Relaxed crystal structures

MnGe2Te4 (R-3m), relaxed in r2SCAN:
{"group": "R-3m", "cell": {"a": 4.014, "c": 42.181}, "sites": [["Mn", "3a", 0, 0, 0], ["Ge", "6c", 0, 0, 0.2445], ["Te", "6c", 0, 0, 0.1244], ["Te", "6c", 0, 0, 0.3698]]}
